Relaxed crystal structures

HgCd3Te4 (P-4m2), relaxed in r2SCAN+rVV10:
{"group": "P-4m2", "cell": {"a": 4.611, "c": 13.03}, "sites": [["Hg", "1a", 0, 0, 0], ["Cd", "2f", 0.5, 0.5, 0.2501], ["Cd", "1d", 0, 0, 0.5], ["Te", "2g", 0, 0.5, 0.1256], ["Te", "2g", 0, 0.5, 0.625]]}

HgCd3Te4 (P-4m2), relaxed in PBEsol:
{"group": "P-4m2", "cell": {"a": 4.593, "c": 12.982}, "sites": [["Hg", "1a", 0, 0, 0], ["Cd", "2f", 0.5, 0.5, 0.2503], ["Cd", "1d", 0, 0, 0.5], ["Te", "2g", 0, 0.5, 0.1257], ["Te", "2g", 0, 0.5, 0.6248]]}
